Relaxed surfaces of V2Mg4O9 (P-3c1)

Miller indices refer to the conventional cell with roughly a = 5.0 Å, c = 13.8 Å. A slab's termination, or an adsorbate's site, needn't be the most stable one. Unless it was free, the lattice is the bulk crystal's, which may come from another functional.

A (11-20) slab (24 Mg, 54 O and 12 V atoms), relaxed in r2SCAN+U with the first 32 atoms held:
90
Lattice="8.7082 0 0 0 13.5843 0 0 0 21.7776" pbc="T T F"
O 0 10.188 8.22
O 4.354 3.396 8.544
O 1.308 7.971 8.732
O 4.485 7.971 8.711
O 4.223 12.405 8.711
O 7.4 12.405 8.732
O 1.229 3.396 8.929
O 7.479 3.396 8.929
O 7.269 7.971 8.959
O 1.439 12.405 8.959
Mg 2.903 0.273 9.639
V 0 1.967 9.639
Mg 5.805 2.617 9.639
Mg 2.903 4.175 9.639
V 0 4.826 9.639
Mg 5.805 6.519 9.639
Mg 2.903 7.066 9.639
V 0 8.759 9.639
Mg 5.805 9.409 9.639
Mg 2.903 10.968 9.639
V 0 11.618 9.639
Mg 5.805 13.311 9.639
O 7.269 1.179 10.318
O 1.439 5.613 10.318
O 1.229 10.188 10.348
O 7.479 10.188 10.348
O 1.308 1.179 10.546
O 7.4 5.613 10.546
O 4.485 1.179 10.566
O 4.223 5.613 10.566
O 4.354 10.188 10.734
O 0 3.396 11.058
O 4.707 2.059 5.808
O 3.986 4.587 5.87
O 8.179 2.675 6.175
O 0.177 7.934 6.25
O 5.494 8.102 6.157
O 3.07 12.218 6.196
O 8.468 12.749 6.204
O 5.687 12.544 6.41
O 2.895 7.931 6.472
Mg 7.483 0.8 6.589
Mg 7.197 7.646 6.971
Mg 7.319 11.391 7.02
Mg 1.439 12.954 7.02
Mg 7.455 4.156 7.123
Mg 1.346 6.681 7.109
V 4.26 8.687 7.127
Mg 1.364 9.284 7.063
V 4.397 11.725 7.097
Mg 1.113 2.497 7.158
V 4.362 1.827 7.332
V 4.339 4.94 7.372
O 5.575 10.244 7.535
O 2.756 1.181 7.6
O 5.93 5.59 7.606
O 3.123 10.154 7.678
O 8.687 5.471 7.963
O 5.755 1.15 8.056
O 2.959 5.69 8.076
O 0.144 1.116 8.165
O 0.141 7.908 11.11
O 5.75 7.939 11.212
O 2.958 12.483 11.198
O 8.684 12.26 11.315
O 3.123 3.362 11.601
O 5.578 3.456 11.741
O 2.759 7.976 11.692
O 5.926 12.381 11.68
V 4.368 8.623 11.947
V 4.333 11.731 11.906
V 4.254 1.897 12.15
Mg 1.109 9.286 12.122
Mg 1.362 2.491 12.215
V 4.414 4.937 12.18
Mg 7.453 10.942 12.156
Mg 1.343 13.47 12.168
Mg 7.193 0.85 12.307
Mg 7.329 4.594 12.255
Mg 1.453 6.152 12.263
Mg 7.479 7.577 12.693
O 2.893 1.135 12.804
O 5.703 5.766 12.859
O 0.174 1.142 13.025
O 5.491 1.317 13.12
O 3.088 5.425 13.086
O 8.48 5.948 13.072
O 8.176 9.458 13.103
O 3.969 11.371 13.405
O 4.738 8.852 13.467

A (11-20) slab (24 Mg, 54 O and 12 V atoms), relaxed in r2SCAN+U with the first 29 atoms held:
90
Lattice="8.7082 0 0 0 13.5843 0 0 0 21.7776" pbc="T T F"
O 4.707 2.059 5.81
O 3.986 4.587 5.871
O 8.179 2.675 6.176
O 5.494 8.102 6.158
O 3.07 12.218 6.198
O 8.468 12.749 6.206
O 0.177 7.934 6.251
O 5.687 12.544 6.411
O 2.895 7.931 6.473
Mg 7.483 0.8 6.591
Mg 7.197 7.646 6.972
Mg 7.319 11.391 7.021
Mg 1.439 12.954 7.021
Mg 7.455 4.156 7.124
Mg 1.346 6.681 7.11
V 4.26 8.687 7.129
Mg 1.364 9.284 7.064
V 4.397 11.725 7.099
Mg 1.113 2.497 7.159
V 4.362 1.827 7.334
V 4.339 4.94 7.374
O 5.575 10.244 7.536
O 2.756 1.181 7.601
O 5.93 5.59 7.607
O 3.123 10.154 7.679
O 8.687 5.471 7.964
O 5.755 1.15 8.057
O 2.959 5.69 8.077
O 0.144 1.116 8.166
O 8.707 10.29 8.114
O 4.356 3.388 8.387
O 1.343 7.995 8.728
O 4.471 8.003 8.778
O 4.237 12.416 8.768
O 1.275 3.334 8.91
O 7.486 3.357 8.94
O 7.21 8.036 8.859
O 1.453 12.37 8.945
O 7.37 12.371 8.895
Mg 5.861 9.475 9.414
Mg 2.81 0.242 9.543
Mg 2.819 10.954 9.497
V 0.02 4.807 9.616
Mg 5.906 6.617 9.573
V 8.705 8.736 9.583
V 8.687 11.594 9.634
Mg 5.873 13.402 9.637
V 8.698 1.927 9.663
Mg 2.824 7.039 9.682
Mg 5.891 2.678 9.823
Mg 2.828 4.144 9.785
O 1.475 5.58 10.334
O 7.39 5.567 10.333
O 7.446 10.171 10.295
O 4.458 1.188 10.427
O 7.233 1.21 10.411
O 4.252 5.672 10.418
O 1.261 10.095 10.352
O 1.332 1.195 10.522
O 0.061 7.875 11.016
O 4.34 10.204 10.982
O 0.018 3.478 11.143
O 5.798 7.974 11.196
O 2.94 12.489 11.177
O 8.699 12.198 11.315
O 3.117 3.36 11.619
O 5.589 3.526 11.644
O 2.747 7.931 11.692
O 5.943 12.42 11.751
V 4.388 8.594 11.942
V 4.305 11.79 11.964
V 4.209 1.879 12.051
V 4.494 5.007 12.056
Mg 1.119 9.205 12.097
Mg 7.413 10.887 12.12
Mg 1.321 2.443 12.245
Mg 7.374 4.638 12.178
Mg 1.361 13.404 12.153
Mg 1.514 6.118 12.284
Mg 7.156 0.679 12.362
O 2.895 1.089 12.746
O 5.778 5.86 12.719
Mg 7.424 7.58 12.675
O 0.165 1.048 13.011
O 5.471 1.398 13.035
O 3.2 5.448 13.026
O 8.5 5.989 13.01
O 8.178 9.416 13.055
O 4.738 8.85 13.466
O 3.92 11.52 13.476

A (11-20) slab with H added as an adsorbate (1 H, 24 Mg, 54 O and 12 V atoms, net moment 1 μB), relaxed in r2SCAN+U with the first 29 atoms held:
91
Lattice="8.7082 0 0 0 13.5843 0 0 0 21.7776" pbc="T T F"
O 4.707 2.059 5.81
O 3.986 4.587 5.871
O 8.179 2.675 6.176
O 5.494 8.102 6.158
O 3.07 12.218 6.198
O 8.468 12.749 6.206
O 0.177 7.934 6.251
O 5.687 12.544 6.411
O 2.895 7.931 6.473
Mg 7.483 0.8 6.591
Mg 7.197 7.646 6.972
Mg 7.319 11.391 7.021
Mg 1.439 12.954 7.021
Mg 7.455 4.156 7.124
Mg 1.346 6.681 7.11
V 4.26 8.687 7.129
Mg 1.364 9.284 7.064
V 4.397 11.725 7.099
Mg 1.113 2.497 7.159
V 4.362 1.827 7.334
V 4.339 4.94 7.374
O 5.575 10.244 7.536
O 2.756 1.181 7.601
O 5.93 5.59 7.607
O 3.123 10.154 7.679
O 8.687 5.471 7.964
O 5.755 1.15 8.057
O 2.959 5.69 8.077
O 0.144 1.116 8.166
O -0.001 10.288 8.147
O 4.355 3.387 8.381
O 1.359 8.008 8.74
O 4.481 7.995 8.775
O 4.22 12.424 8.755
O 1.284 3.349 8.915
O 7.229 8.031 8.866
O 7.349 12.336 8.932
O 7.44 3.39 8.961
O 1.426 12.359 8.98
Mg 5.872 9.466 9.411
Mg 2.82 10.958 9.498
Mg 2.751 0.291 9.554
V 8.661 1.958 9.641
V 0.025 4.797 9.607
Mg 5.926 6.592 9.568
V 0.008 8.734 9.599
Mg 5.846 13.439 9.556
Mg 2.845 4.155 9.744
Mg 2.835 7.027 9.685
V 8.671 11.593 9.679
Mg 5.912 2.643 9.885
O 1.484 5.574 10.335
O 7.449 10.152 10.332
O 4.271 5.65 10.419
O 7.406 5.562 10.357
O 1.259 10.117 10.399
O 7.133 1.137 10.453
O 4.43 1.159 10.461
O 1.339 1.119 10.64
O 0.088 7.865 11.028
O 4.319 10.146 10.969
O 0.011 3.464 11.185
O 5.827 7.945 11.187
O 3.028 12.479 11.171
O 8.628 12.24 11.404
O 3.179 3.359 11.546
O 2.776 7.893 11.72
O 5.589 3.46 11.763
V 4.424 8.549 11.946
V 4.274 1.845 12.081
Mg 1.45 2.476 12.073
V 4.473 4.971 12.057
Mg 1.167 9.175 12.124
V 4.251 11.657 12.054
O 5.92 12.212 12.052
Mg 1.456 13.377 12.083
Mg 7.153 0.371 12.218
Mg 7.381 4.619 12.19
Mg 7.428 10.798 12.181
Mg 1.508 6.087 12.28
O 5.764 5.827 12.72
Mg 7.454 7.547 12.686
O 2.889 1.181 12.845
O 5.533 1.232 12.993
O 3.184 5.396 13.039
O 8.509 5.957 13.045
O 0.135 0.954 13.127
O 8.235 9.354 13.105
O 4.826 8.852 13.454
O 3.604 11.345 13.478
H 0.167 1.016 14.085

A (11-20) slab with H added as an adsorbate (1 H, 24 Mg, 54 O and 12 V atoms, net moment 1 μB), relaxed in r2SCAN+U with the first 29 atoms held:
91
Lattice="8.7082 0 0 0 13.5843 0 0 0 21.7776" pbc="T T F"
O 4.707 2.059 5.81
O 3.986 4.587 5.871
O 8.179 2.675 6.176
O 5.494 8.102 6.158
O 3.07 12.218 6.198
O 8.468 12.749 6.206
O 0.177 7.934 6.251
O 5.687 12.544 6.411
O 2.895 7.931 6.473
Mg 7.483 0.8 6.591
Mg 7.197 7.646 6.972
Mg 7.319 11.391 7.021
Mg 1.439 12.954 7.021
Mg 7.455 4.156 7.124
Mg 1.346 6.681 7.11
V 4.26 8.687 7.129
Mg 1.364 9.284 7.064
V 4.397 11.725 7.099
Mg 1.113 2.497 7.159
V 4.362 1.827 7.334
V 4.339 4.94 7.374
O 5.575 10.244 7.536
O 2.756 1.181 7.601
O 5.93 5.59 7.607
O 3.123 10.154 7.679
O 8.687 5.471 7.964
O 5.755 1.15 8.057
O 2.959 5.69 8.077
O 0.144 1.116 8.166
O 8.696 10.267 8.148
O 4.35 3.383 8.381
O 1.36 7.973 8.788
O 4.473 8.005 8.77
O 4.249 12.414 8.771
O 1.272 3.339 8.891
O 7.474 3.383 8.933
O 7.203 7.987 8.894
O 7.377 12.337 8.873
O 1.491 12.374 8.92
Mg 5.954 9.453 9.39
Mg 2.829 0.231 9.534
Mg 5.922 6.594 9.499
Mg 2.869 10.955 9.497
V 8.701 4.802 9.61
V 0.026 11.604 9.603
Mg 5.897 13.384 9.612
V 0.019 1.919 9.679
Mg 2.861 7.048 9.689
V 0.06 8.768 9.654
Mg 5.886 2.633 9.752
Mg 2.811 4.145 9.758
O 1.452 5.567 10.306
O 4.463 1.154 10.417
O 7.24 1.2 10.378
O 4.265 5.637 10.371
O 7.389 5.576 10.427
O 1.317 10.168 10.387
O 7.481 10.17 10.399
O 1.374 1.202 10.514
O 4.437 10.237 10.985
O 0.023 3.398 11.08
O 5.789 7.866 11.198
O 0.008 12.35 11.219
O 2.972 12.5 11.206
O 0.12 7.906 11.384
O 3.133 3.408 11.643
O 5.55 3.408 11.573
O 2.844 8.011 11.663
O 5.987 12.462 11.752
V 4.463 8.632 11.948
V 4.279 1.873 12.029
V 4.384 4.971 12.005
V 4.351 11.812 11.97
Mg 1.267 9.287 12.096
Mg 7.494 11.095 12.081
Mg 7.309 4.267 12.222
Mg 1.345 6.232 12.203
Mg 7.321 6.897 12.169
Mg 1.401 13.455 12.163
Mg 7.197 0.656 12.307
Mg 1.356 2.502 12.276
O 5.763 5.621 12.74
O 2.911 1.176 12.755
O 3.124 5.61 12.887
O 0.172 1.1 13.006
O 5.505 1.337 13.025
O 8.48 5.59 13.013
O 0.076 10.281 13.295
O 4.816 8.883 13.477
O 3.991 11.539 13.489
H 0.051 10.248 14.251

A (11-20) slab with H added as an adsorbate (1 H, 24 Mg, 54 O and 12 V atoms, net moment 1 μB), relaxed in r2SCAN+U with the first 29 atoms held:
91
Lattice="8.7082 0 0 0 13.5843 0 0 0 21.7776" pbc="T T F"
O 4.707 2.059 5.81
O 3.986 4.587 5.871
O 8.179 2.675 6.176
O 5.494 8.102 6.158
O 3.07 12.218 6.198
O 8.468 12.749 6.206
O 0.177 7.934 6.251
O 5.687 12.544 6.411
O 2.895 7.931 6.473
Mg 7.483 0.8 6.591
Mg 7.197 7.646 6.972
Mg 7.319 11.391 7.021
Mg 1.439 12.954 7.021
Mg 7.455 4.156 7.124
Mg 1.346 6.681 7.11
V 4.26 8.687 7.129
Mg 1.364 9.284 7.064
V 4.397 11.725 7.099
Mg 1.113 2.497 7.159
V 4.362 1.827 7.334
V 4.339 4.94 7.374
O 5.575 10.244 7.536
O 2.756 1.181 7.601
O 5.93 5.59 7.607
O 3.123 10.154 7.679
O 8.687 5.471 7.964
O 5.755 1.15 8.057
O 2.959 5.69 8.077
O 0.144 1.116 8.166
O 8.695 10.255 8.172
O 4.356 3.382 8.382
O 4.505 7.943 8.707
O 4.198 12.453 8.736
O 1.376 8.007 8.818
O 1.27 3.346 8.902
O 7.339 8.014 8.891
O 7.323 12.335 8.896
O 7.47 3.371 8.951
O 1.408 12.393 8.967
Mg 5.913 9.414 9.424
Mg 2.805 10.972 9.419
Mg 2.791 0.244 9.538
Mg 5.911 6.567 9.504
V 0.036 4.814 9.623
Mg 5.829 13.401 9.557
V 8.683 1.915 9.675
V 0.059 8.779 9.674
V 8.642 11.625 9.714
Mg 5.879 2.65 9.806
Mg 2.821 4.146 9.771
Mg 2.915 7.087 9.756
O 1.467 5.603 10.335
O 4.461 1.144 10.411
O 7.218 1.169 10.398
O 4.257 5.594 10.384
O 7.417 5.6 10.405
O 1.279 10.194 10.364
O 7.466 10.173 10.383
O 1.324 1.178 10.527
O 4.401 10.213 10.642
O 5.789 7.892 10.987
O 0.033 3.426 11.1
O 2.972 12.459 11.188
O 0.156 8.068 11.257
O 8.529 12.311 11.336
O 3.15 3.327 11.599
O 5.589 3.443 11.652
O 2.918 7.987 11.777
V 4.16 11.478 11.915
V 4.259 1.818 12.043
V 4.45 4.952 12.022
V 4.6 8.78 11.994
Mg 7.29 7.073 12.114
O 5.73 12.221 12.077
Mg 1.363 2.444 12.238
Mg 7.371 4.407 12.213
Mg 1.553 9.478 12.166
Mg 1.344 13.391 12.166
Mg 7.212 0.532 12.335
Mg 1.511 6.28 12.275
Mg 7.25 10.752 12.261
O 2.914 1.072 12.75
O 5.782 5.754 12.694
O 8.514 5.821 12.945
O 0.174 1.076 13.015
O 5.523 1.303 12.999
O 3.17 5.436 12.978
O 5.762 9.502 13.005
O 3.284 10.551 13.011
O 0.125 10.197 13.291
H 0.113 10.115 14.245

A (11-20) slab with H added as an adsorbate (1 H, 24 Mg, 54 O and 12 V atoms, net moment 1 μB), relaxed in r2SCAN+U with the first 29 atoms held:
91
Lattice="8.7082 0 0 0 13.5843 0 0 0 21.7776" pbc="T T F"
O 4.707 2.059 5.81
O 3.986 4.587 5.871
O 8.179 2.675 6.176
O 5.494 8.102 6.158
O 3.07 12.218 6.198
O 8.468 12.749 6.206
O 0.177 7.934 6.251
O 5.687 12.544 6.411
O 2.895 7.931 6.473
Mg 7.483 0.8 6.591
Mg 7.197 7.646 6.972
Mg 7.319 11.391 7.021
Mg 1.439 12.954 7.021
Mg 7.455 4.156 7.124
Mg 1.346 6.681 7.11
V 4.26 8.687 7.129
Mg 1.364 9.284 7.064
V 4.397 11.725 7.099
Mg 1.113 2.497 7.159
V 4.362 1.827 7.334
V 4.339 4.94 7.374
O 5.575 10.244 7.536
O 2.756 1.181 7.601
O 5.93 5.59 7.607
O 3.123 10.154 7.679
O 8.687 5.471 7.964
O 5.755 1.15 8.057
O 2.959 5.69 8.077
O 0.144 1.116 8.166
O 8.705 10.286 8.114
O 4.361 3.382 8.379
O 1.345 7.988 8.738
O 4.472 8.006 8.775
O 4.234 12.417 8.77
O 1.302 3.334 8.924
O 7.513 3.352 8.935
O 7.212 8.021 8.864
O 1.45 12.368 8.944
O 7.367 12.368 8.891
Mg 5.86 9.454 9.416
Mg 2.805 0.238 9.536
Mg 2.815 10.949 9.495
V 0.027 4.804 9.609
Mg 5.882 6.589 9.582
V 8.704 8.722 9.586
V 8.682 11.586 9.628
Mg 5.869 13.392 9.639
V 8.707 1.927 9.665
Mg 2.845 7.019 9.686
Mg 5.9 2.65 9.762
Mg 2.856 4.173 9.816
O 1.474 5.577 10.344
O 7.402 5.569 10.333
O 7.441 10.167 10.292
O 4.442 1.202 10.425
O 7.239 1.201 10.403
O 4.248 5.662 10.4
O 1.255 10.094 10.351
O 1.344 1.203 10.532
O 0.059 7.871 11.028
O 4.337 10.201 10.994
O 0.024 3.476 11.156
O 5.792 7.981 11.189
O 2.93 12.482 11.176
O 8.689 12.195 11.313
O 5.644 3.528 11.529
O 3.131 3.407 11.735
O 2.728 7.944 11.689
O 5.923 12.438 11.749
V 4.375 8.579 11.942
V 4.197 1.884 12.05
V 4.293 11.785 11.965
V 4.568 4.921 12.073
Mg 1.091 9.22 12.097
Mg 7.396 10.896 12.11
Mg 1.346 13.399 12.141
Mg 7.376 4.644 12.163
Mg 1.31 2.443 12.264
Mg 1.455 6.168 12.255
Mg 7.148 0.699 12.357
O 2.901 1.067 12.737
Mg 7.369 7.581 12.687
O 5.723 5.913 12.806
O 0.159 1.043 13.02
O 5.47 1.46 13.042
O 8.459 6.003 13.02
O 8.146 9.421 13.057
O 3.043 5.52 13.212
O 4.704 8.809 13.477
O 3.914 11.517 13.48
H 3.368 5.985 13.987

A (11-20) slab with H added as an adsorbate (1 H, 24 Mg, 54 O and 12 V atoms, net moment 1 μB), relaxed in r2SCAN+U with the first 29 atoms held:
91
Lattice="8.7082 0 0 0 13.5843 0 0 0 21.7776" pbc="T T F"
O 4.707 2.059 5.81
O 3.986 4.587 5.871
O 8.179 2.675 6.176
O 5.494 8.102 6.158
O 3.07 12.218 6.198
O 8.468 12.749 6.206
O 0.177 7.934 6.251
O 5.687 12.544 6.411
O 2.895 7.931 6.473
Mg 7.483 0.8 6.591
Mg 7.197 7.646 6.972
Mg 7.319 11.391 7.021
Mg 1.439 12.954 7.021
Mg 7.455 4.156 7.124
Mg 1.346 6.681 7.11
V 4.26 8.687 7.129
Mg 1.364 9.284 7.064
V 4.397 11.725 7.099
Mg 1.113 2.497 7.159
V 4.362 1.827 7.334
V 4.339 4.94 7.374
O 5.575 10.244 7.536
O 2.756 1.181 7.601
O 5.93 5.59 7.607
O 3.123 10.154 7.679
O 8.687 5.471 7.964
O 5.755 1.15 8.057
O 2.959 5.69 8.077
O 0.144 1.116 8.166
O 8.703 10.26 8.184
O 4.354 3.382 8.382
O 4.505 7.936 8.693
O 4.201 12.452 8.743
O 1.38 8.006 8.833
O 1.262 3.339 8.91
O 7.468 3.354 8.946
O 7.355 8.01 8.891
O 7.324 12.326 8.904
O 1.419 12.397 8.977
Mg 5.934 9.408 9.409
Mg 2.818 10.973 9.422
Mg 2.79 0.25 9.547
Mg 5.92 6.551 9.499
Mg 5.84 13.419 9.536
V 0.028 4.814 9.625
V 8.678 1.92 9.671
V 0.063 8.763 9.7
V 8.652 11.617 9.711
Mg 5.879 2.67 9.835
Mg 2.81 4.15 9.771
Mg 2.929 7.081 9.753
O 1.457 5.613 10.334
O 4.462 1.143 10.421
O 7.214 1.171 10.407
O 4.242 5.587 10.372
O 7.4 5.571 10.372
O 1.303 10.187 10.373
O 7.482 10.156 10.399
O 1.318 1.184 10.533
O 4.461 10.228 10.651
O 5.748 7.883 10.92
O 0.012 3.451 11.126
O 2.981 12.445 11.237
O 0.157 8.073 11.293
O 8.545 12.295 11.336
O 3.131 3.323 11.599
O 5.565 3.476 11.677
O 2.966 8.012 11.769
V 4.205 11.478 11.926
V 4.392 4.975 12.026
V 4.636 8.772 11.983
V 4.25 1.825 12.051
Mg 1.342 2.449 12.241
Mg 7.324 4.529 12.187
Mg 1.395 6.314 12.245
Mg 1.601 9.475 12.164
O 5.777 12.154 12.168
Mg 1.345 13.394 12.17
Mg 7.312 10.699 12.294
Mg 7.218 0.556 12.351
Mg 7.157 7.324 12.363
O 5.691 5.825 12.699
O 2.912 1.076 12.76
O 3.07 5.457 12.93
O 0.183 1.066 13.033
O 5.52 1.3 12.996
O 8.401 5.952 12.98
O 5.989 9.183 13.014
O 3.448 10.471 13.038
O 0.226 10.231 13.322
H 0.24 10.142 14.274

A (11-20) slab with H added as an adsorbate (1 H, 24 Mg, 54 O and 12 V atoms, net moment 1 μB), relaxed in r2SCAN+U with the first 29 atoms held:
91
Lattice="8.7082 0 0 0 13.5843 0 0 0 21.7776" pbc="T T F"
O 4.707 2.059 5.81
O 3.986 4.587 5.871
O 8.179 2.675 6.176
O 5.494 8.102 6.158
O 3.07 12.218 6.198
O 8.468 12.749 6.206
O 0.177 7.934 6.251
O 5.687 12.544 6.411
O 2.895 7.931 6.473
Mg 7.483 0.8 6.591
Mg 7.197 7.646 6.972
Mg 7.319 11.391 7.021
Mg 1.439 12.954 7.021
Mg 7.455 4.156 7.124
Mg 1.346 6.681 7.11
V 4.26 8.687 7.129
Mg 1.364 9.284 7.064
V 4.397 11.725 7.099
Mg 1.113 2.497 7.159
V 4.362 1.827 7.334
V 4.339 4.94 7.374
O 5.575 10.244 7.536
O 2.756 1.181 7.601
O 5.93 5.59 7.607
O 3.123 10.154 7.679
O 8.687 5.471 7.964
O 5.755 1.15 8.057
O 2.959 5.69 8.077
O 0.144 1.116 8.166
O 0.005 10.295 8.114
O 4.347 3.384 8.385
O 4.478 7.97 8.739
O 1.342 8.001 8.756
O 4.233 12.428 8.761
O 1.261 3.344 8.926
O 7.486 3.359 8.946
O 7.268 8.032 8.862
O 1.469 12.379 8.941
O 7.372 12.365 8.894
Mg 2.813 0.228 9.549
Mg 5.849 9.428 9.498
Mg 2.852 10.944 9.484
V 0.01 4.815 9.615
Mg 5.894 6.638 9.614
V 0.003 8.742 9.623
V 8.705 11.598 9.621
Mg 5.864 13.377 9.624
V 8.693 1.922 9.659
Mg 2.867 7.1 9.695
Mg 5.872 2.634 9.757
Mg 2.818 4.171 9.766
O 1.451 5.61 10.311
O 1.275 10.12 10.324
O 7.485 10.17 10.312
O 4.456 1.159 10.411
O 7.235 1.196 10.398
O 7.383 5.578 10.358
O 4.205 5.689 10.444
O 1.337 1.217 10.52
O 4.395 10.203 10.865
O 0.097 7.883 11.1
O 5.806 8 11.068
O 8.695 3.511 11.187
O 2.955 12.48 11.201
O 0.003 12.244 11.298
O 5.5 3.473 11.525
O 3.093 3.388 11.643
O 2.71 8.019 11.803
O 5.927 12.389 11.816
V 4.301 11.67 11.915
V 4.261 1.881 12.021
Mg 7.174 4.549 12.068
V 4.287 4.973 12.065
Mg 1.391 6.404 12.136
V 4.438 8.602 12.12
Mg 1.187 9.344 12.106
Mg 7.427 10.967 12.122
Mg 1.32 2.461 12.243
Mg 1.389 13.425 12.156
Mg 7.179 0.632 12.341
Mg 7.205 7.934 12.61
O 2.912 1.146 12.737
O 5.63 5.594 12.86
O 0.171 1.056 13.014
O 5.506 1.397 13.017
O 2.968 5.528 12.951
O 8.345 6.108 13.073
O 8.265 9.556 13.077
O 3.846 11.132 13.355
O 5.35 8.618 13.488
H 8.356 5.955 14.023

A (11-20) slab with H added as an adsorbate (1 H, 24 Mg, 54 O and 12 V atoms, net moment 1 μB), relaxed in r2SCAN+U with the first 29 atoms held:
91
Lattice="8.7082 0 0 0 13.5843 0 0 0 21.7776" pbc="T T F"
O 4.707 2.059 5.81
O 3.986 4.587 5.871
O 8.179 2.675 6.176
O 5.494 8.102 6.158
O 3.07 12.218 6.198
O 8.468 12.749 6.206
O 0.177 7.934 6.251
O 5.687 12.544 6.411
O 2.895 7.931 6.473
Mg 7.483 0.8 6.591
Mg 7.197 7.646 6.972
Mg 7.319 11.391 7.021
Mg 1.439 12.954 7.021
Mg 7.455 4.156 7.124
Mg 1.346 6.681 7.11
V 4.26 8.687 7.129
Mg 1.364 9.284 7.064
V 4.397 11.725 7.099
Mg 1.113 2.497 7.159
V 4.362 1.827 7.334
V 4.339 4.94 7.374
O 5.575 10.244 7.536
O 2.756 1.181 7.601
O 5.93 5.59 7.607
O 3.123 10.154 7.679
O 8.687 5.471 7.964
O 5.755 1.15 8.057
O 2.959 5.69 8.077
O 0.144 1.116 8.166
O 8.694 10.278 8.113
O 4.345 3.383 8.383
O 1.393 7.987 8.743
O 4.477 8.015 8.785
O 4.239 12.414 8.769
O 1.263 3.327 8.924
O 7.489 3.361 8.938
O 7.177 8.006 8.885
O 1.461 12.38 8.939
O 7.377 12.352 8.895
Mg 5.917 9.475 9.381
Mg 2.808 0.233 9.541
Mg 2.843 10.956 9.49
V 8.707 4.806 9.605
Mg 5.917 6.629 9.584
V 0.043 8.764 9.567
V 0.001 11.593 9.644
Mg 5.879 13.376 9.628
V 8.704 1.921 9.662
Mg 5.876 2.625 9.735
Mg 2.861 7.069 9.666
Mg 2.825 4.144 9.76
O 1.466 5.557 10.278
O 7.461 10.17 10.341
O 4.45 1.164 10.403
O 7.239 1.201 10.389
O 7.387 5.567 10.386
O 4.23 5.69 10.436
O 1.293 10.153 10.357
O 1.342 1.213 10.526
O 4.415 10.23 11.001
O 8.689 3.485 11.186
O 0.18 7.793 11.188
O 2.952 12.498 11.189
O 5.788 7.888 11.291
O 8.707 12.258 11.313
O 5.481 3.46 11.485
O 3.084 3.41 11.681
O 2.792 8.021 11.671
O 5.955 12.466 11.745
V 4.277 1.894 12.013
V 4.404 8.635 11.979
V 4.326 11.813 11.969
Mg 7.149 4.492 12.071
V 4.255 4.979 12.065
Mg 1.304 6.358 12.065
Mg 1.098 9.296 12.079
Mg 7.413 10.979 12.12
Mg 1.397 13.432 12.169
Mg 7.198 0.644 12.327
Mg 1.319 2.462 12.253
Mg 7.425 7.828 12.516
O 2.925 1.157 12.729
O 5.598 5.512 12.916
O 2.937 5.611 12.899
O 0.179 1.06 13.029
O 5.52 1.402 13.008
O 8.329 5.992 13.117
O 8.183 9.552 13.111
O 4.737 8.87 13.514
O 3.953 11.556 13.487
H 8.363 5.82 14.063

A (11-20) slab with H added as an adsorbate (1 H, 24 Mg, 54 O and 12 V atoms, net moment 1 μB), relaxed in r2SCAN+U with the first 29 atoms held:
91
Lattice="8.7082 0 0 0 13.5843 0 0 0 21.7776" pbc="T T F"
O 4.707 2.059 5.81
O 3.986 4.587 5.871
O 8.179 2.675 6.176
O 5.494 8.102 6.158
O 3.07 12.218 6.198
O 8.468 12.749 6.206
O 0.177 7.934 6.251
O 5.687 12.544 6.411
O 2.895 7.931 6.473
Mg 7.483 0.8 6.591
Mg 7.197 7.646 6.972
Mg 7.319 11.391 7.021
Mg 1.439 12.954 7.021
Mg 7.455 4.156 7.124
Mg 1.346 6.681 7.11
V 4.26 8.687 7.129
Mg 1.364 9.284 7.064
V 4.397 11.725 7.099
Mg 1.113 2.497 7.159
V 4.362 1.827 7.334
V 4.339 4.94 7.374
O 5.575 10.244 7.536
O 2.756 1.181 7.601
O 5.93 5.59 7.607
O 3.123 10.154 7.679
O 8.687 5.471 7.964
O 5.755 1.15 8.057
O 2.959 5.69 8.077
O 0.144 1.116 8.166
O 8.696 10.268 8.141
O 4.343 3.382 8.388
O 1.344 8.016 8.741
O 4.484 8.002 8.779
O 4.231 12.415 8.768
O 7.456 3.34 8.95
O 7.234 8.031 8.882
O 7.359 12.345 8.908
O 1.442 12.365 8.945
O 1.259 3.296 8.96
Mg 5.871 9.469 9.407
Mg 2.791 0.253 9.544
Mg 2.825 10.961 9.49
Mg 5.945 6.571 9.574
V 0.013 8.727 9.598
V 8.687 11.588 9.645
Mg 5.869 13.401 9.631
V 8.696 1.931 9.662
V 8.669 4.776 9.655
Mg 2.837 7.015 9.653
Mg 5.868 2.638 9.783
Mg 2.782 4.161 9.817
O 1.551 5.625 10.324
O 7.447 10.145 10.33
O 4.441 1.174 10.428
O 7.224 1.19 10.412
O 1.265 10.102 10.352
O 1.316 1.175 10.549
O 7.378 5.612 10.491
O 4.279 5.682 10.462
O 4.364 10.212 10.988
O 0.116 7.847 11.07
O 5.765 7.938 11.214
O 2.935 12.478 11.17
O 0.002 3.455 11.268
O 8.701 12.182 11.332
O 5.532 3.472 11.585
O 3.12 3.391 11.717
O 2.731 8.008 11.734
O 5.933 12.418 11.782
V 4.377 8.62 11.965
V 4.293 11.794 11.975
V 4.239 1.877 12.052
Mg 7.241 4.491 12.11
V 4.409 4.986 12.08
Mg 1.491 6.255 12.121
Mg 1.102 9.278 12.109
Mg 7.386 10.913 12.134
Mg 1.37 13.396 12.158
Mg 1.315 2.412 12.273
Mg 7.178 0.675 12.353
Mg 7.349 7.67 12.504
O 2.91 1.093 12.745
O 5.758 5.675 12.848
O 5.491 1.392 13.046
O 3.116 5.565 12.991
O 0.173 1 13.065
O 8.495 6.04 13.135
O 8.144 9.421 13.067
O 4.765 8.857 13.485
O 3.874 11.499 13.477
H 8.54 5.927 14.088
